Relaxed structures: CaMgAsI

In CaMgAsI, every I atom was replaced by Cl or Br. Each began in the structure of CaMgAsI, and the atoms and the lattice relaxed within its symmetry.

CaMgAsI (Pmm2), relaxed in r2SCAN (VASP):
{"group": "Pmm2", "cell": {"a": 4.513, "b": 4.741, "c": 6.814}, "sites": [["As", "1b", 0, 0.5, 0.7098], ["Ca", "1a", 0, 0, 0.4892], ["I", "1c", 0.5, 0, 0.1643], ["Mg", "1d", 0.5, 0.5, 0.8729]]}

CaMgAsI (Pmm2), relaxed in PBE+SOC (SIESTA):
{"group": "Pmm2", "cell": {"a": 4.555, "b": 4.796, "c": 6.911}, "sites": [["As", "1b", 0, 0.5, 0.7036], ["Ca", "1a", 0, 0, 0.4901], ["I", "1c", 0.5, 0, 0.1689], ["Mg", "1d", 0.5, 0.5, 0.8736]]}

CaMgAsCl (Pmm2), relaxed in PBEsol (VASP):
{"group": "Pmm2", "cell": {"a": 4.227, "b": 5.246, "c": 4.254}, "sites": [["As", "1c", 0.5, 0, 0.1989], ["Ca", "1a", 0, 0, 0.6897], ["Cl", "1b", 0, 0.5, 0.7486], ["Mg", "1d", 0.5, 0.5, 0.1266]]}

CaMgAsCl (Pmm2), relaxed in r2SCAN (VASP):
{"group": "Pmm2", "cell": {"a": 4.295, "b": 5.244, "c": 4.323}, "sites": [["As", "1c", 0.5, 0, 0.1977], ["Ca", "1a", 0, 0, 0.6843], ["Cl", "1b", 0, 0.5, 0.7659], ["Mg", "1d", 0.5, 0.5, 0.116]]}

CaMgAsCl (Pmm2), relaxed in PBE+SOC (SIESTA):
{"group": "Pmm2", "cell": {"a": 4.294, "b": 5.348, "c": 4.311}, "sites": [["As", "1c", 0.5, 0, 0.2025], ["Ca", "1a", 0, 0, 0.6943], ["Cl", "1b", 0, 0.5, 0.7334], ["Mg", "1d", 0.5, 0.5, 0.1336]]}

CaMgAsBr (Pmm2), relaxed in r2SCAN (VASP):
{"group": "Pmm2", "cell": {"a": 4.585, "b": 4.727, "c": 5.995}, "sites": [["As", "1b", 0, 0.5, 0.7182], ["Br", "1c", 0.5, 0, 0.1646], ["Ca", "1a", 0, 0, 0.4634], ["Mg", "1d", 0.5, 0.5, 0.89]]}

CaMgAsBr (Pmm2), relaxed in PBE+SOC (SIESTA):
{"group": "Pmm2", "cell": {"a": 4.614, "b": 4.8, "c": 6.138}, "sites": [["As", "1b", 0, 0.5, 0.7093], ["Br", "1c", 0.5, 0, 0.1704], ["Ca", "1a", 0, 0, 0.4667], ["Mg", "1d", 0.5, 0.5, 0.8898]]}

CaMgAsBr (Pmm2), held on the lattice of CaMgAsI, relaxed in PBEsol (VASP):
{"group": "Pmm2", "cell": {"a": 4.498, "b": 4.709, "c": 6.751}, "sites": [["As", "1b", 0, 0.5, 0.706], ["Br", "1c", 0.5, 0, 0.1797], ["Ca", "1a", 0, 0, 0.4703], ["Mg", "1d", 0.5, 0.5, 0.8802]]}

CaMgAsBr (Pmm2), held on the lattice of CaMgAsI, relaxed in r2SCAN (VASP):
{"group": "Pmm2", "cell": {"a": 4.514, "b": 4.74, "c": 6.813}, "sites": [["As", "1b", 0, 0.5, 0.7078], ["Br", "1c", 0.5, 0, 0.1815], ["Ca", "1a", 0, 0, 0.4714], ["Mg", "1d", 0.5, 0.5, 0.8755]]}

CaMgAsBr (Pmm2), held on the lattice of CaMgAsI, relaxed in PBE+SOC (SIESTA):
{"group": "Pmm2", "cell": {"a": 4.555, "b": 4.796, "c": 6.911}, "sites": [["As", "1b", 0, 0.5, 0.7015], ["Br", "1c", 0.5, 0, 0.1853], ["Ca", "1a", 0, 0, 0.4721], ["Mg", "1d", 0.5, 0.5, 0.8774]]}
